Relaxed crystal structures

RbBa2Cr2F11 (I4/mmm), relaxed in r2SCAN+U+rVV10:
{"group": "I4/mmm", "cell": {"a": 5.86, "c": 15.242}, "sites": [["Rb", "2a", 0, 0, 0], ["Ba", "4d", 0, 0.5, 0.25], ["Cr", "4e", 0, 0, 0.3762], ["F", "2b", 0, 0, 0.5], ["F", "4e", 0, 0, 0.2512], ["F", "16m", 0.2298, 0.2298, 0.3687]]}

RbCrF4 (P4/mbm), relaxed in r2SCAN+U+rVV10:
{"group": "P4/mbm", "cell": {"a": 5.234, "c": 6.385}, "sites": [["Cr", "2a", 0, 0, 0], ["Rb", "2c", 0, 0.5, 0.5], ["F", "4g", 0.1798, 0.6798, 0], ["F", "4e", 0, 0, 0.2939]]}

RbNiCrF6 (Imma), relaxed in r2SCAN+U+rVV10:
{"group": "Imma", "cell": {"a": 7.141, "b": 7.215, "c": 10.191}, "sites": [["Cr", "4a", 0, 0, 0], ["Ni", "4c", 0.25, 0.25, 0.25], ["Rb", "4e", 0, 0.25, 0.6135], ["F", "4e", 0, 0.25, 0.936], ["F", "4e", 0, 0.25, 0.3298], ["F", "16j", 0.1922, 0.0454, 0.1238]]}

KNiCrF6 (P-31c), relaxed in r2SCAN+U+rVV10:
{"group": "P-31c", "cell": {"a": 5.19, "c": 11.375}, "sites": [["K", "2b", 0, 0, 0], ["Ni", "2c", "1/3", "2/3", 0.25], ["Cr", "2d", "2/3", "1/3", 0.25], ["F", "12i", 0.3748, 0.0135, 0.1562]]}

KNi2CrF8 (C2/m), relaxed in r2SCAN+U+rVV10:
{"group": "C2/m", "cell": {"a": 10.464, "b": 6.084, "c": 5.531, "beta": 88.94}, "sites": [["K", "2c", 0, 0, 0.5], ["Cr", "2b", 0, 0.5, 0], ["Ni", "4e", 0.25, 0.25, 0], ["F", "4i", 0.1794, 0, 0.1774], ["F", "4i", 0.1542, 0.5, 0.1932], ["F", "8j", 0.9131, 0.279, 0.1835]]}

NiF2 (P-3m1), relaxed in r2SCAN+U+rVV10:
{"group": "P-3m1", "cell": {"a": 3.059, "c": 4.207}, "sites": [["Ni", "1a", 0, 0, 0], ["F", "2d", "1/3", "2/3", 0.2306]]}

Be4CrF11 (Pmna), relaxed in r2SCAN+U+rVV10:
{"group": "Pmna", "cell": {"a": 17.283, "b": 4.982, "c": 12.415}, "sites": [["Cr", "4e", 0.0856, 0, 0], ["Be", "8i", 0.0835, 0.3215, 0.2185], ["Be", "8i", 0.1659, 0.8261, 0.2159], ["F", "4h", 0, 0.8551, 0.0818], ["F", "8i", 0.0853, 0.3054, 0.0926], ["F", "8i", 0.1612, 0.8391, 0.0903], ["F", "4h", 0, 0.3732, 0.2567], ["F", "8i", 0.1132, 0.0496, 0.2621], ["F", "8i", 0.1375, 0.5498, 0.255], ["F", "4g", 0.25, 0.8749, 0.25]]}

K3Ni4Cr2F18 (C2), relaxed in r2SCAN+U+rVV10:
{"group": "C2", "cell": {"a": 15.432, "b": 8.986, "c": 5.697, "beta": 90.3}, "sites": [["K", "2a", 0, 0, 0], ["K", "4c", 0.1641, 0.5033, 0.0014], ["Ni", "2b", 0, 0.3351, 0.5], ["Ni", "2b", 0, 0.6646, 0.5], ["Ni", "4c", 0.165, 0.169, 0.4928], ["Cr", "4c", 0.1671, 0.8361, 0.4983], ["F", "4c", 0.0429, 0.4957, 0.31], ["F", "4c", 0.0565, 0.1894, 0.3083], ["F", "4c", 0.0645, 0.8189, 0.3107], ["F", "4c", 0.0975, 0.3266, 0.6729], ["F", "4c", 0.1103, 0.6898, 0.6864], ["F", "4c", 0.1219, 0.9964, 0.6828], ["F", "4c", 0.2108, 0.996, 0.3093], ["F", "4c", 0.2272, 0.6914, 0.3122], ["F", "4c", 0.2303, 0.3237, 0.3118]]}

KNiCrF6 (P2/m), relaxed in r2SCAN+U+rVV10:
{"group": "P2/m", "cell": {"a": 12.384, "b": 3.878, "c": 12.409, "beta": 90.41}, "sites": [["K", "1a", 0, 0, 0], ["K", "2m", 0.1705, 0, 0.6548], ["K", "2m", 0.3437, 0, 0.1993], ["Ni", "1f", 0, 0.5, 0.5], ["Cr", "1e", 0.5, 0.5, 0], ["Ni", "2n", 0.0755, 0.5, 0.218], ["Cr", "2n", 0.7878, 0.5, 0.0758], ["Ni", "2n", 0.4244, 0.5, 0.7088], ["Cr", "2n", 0.7068, 0.5, 0.5729], ["F", "1c", 0, 0, 0.5], ["F", "1d", 0.5, 0, 0], ["F", "2m", 0.0802, 0, 0.2012], ["F", "2m", 0.7882, 0, 0.0747], ["F", "2m", 0.4215, 0, 0.7194], ["F", "2m", 0.7084, 0, 0.5779], ["F", "2n", 0.2737, 0.5, 0.785], ["F", "2n", 0.2235, 0.5, 0.2868], ["F", "2n", 0.3467, 0.5, 0.0031], ["F", "2n", 0.9804, 0.5, 0.3407], ["F", "2n", 0.1615, 0.5, 0.5007], ["F", "2n", 0.5086, 0.5, 0.8499], ["F", "2n", 0.1487, 0.5, 0.0636], ["F", "2n", 0.9285, 0.5, 0.1331], ["F", "2n", 0.3552, 0.5, 0.5658], ["F", "2n", 0.5759, 0.5, 0.6511]]}

KNiCrF6 (F-43m), relaxed in r2SCAN+U+rVV10:
{"group": "F-43m", "cell": {"a": 7.813}, "sites": [["Cr", "4a", 0, 0, 0], ["Ni", "4b", 0.5, 0.5, 0.5], ["K", "4c", 0.25, 0.25, 0.25], ["F", "24f", 0.2447, 0, 0]]}
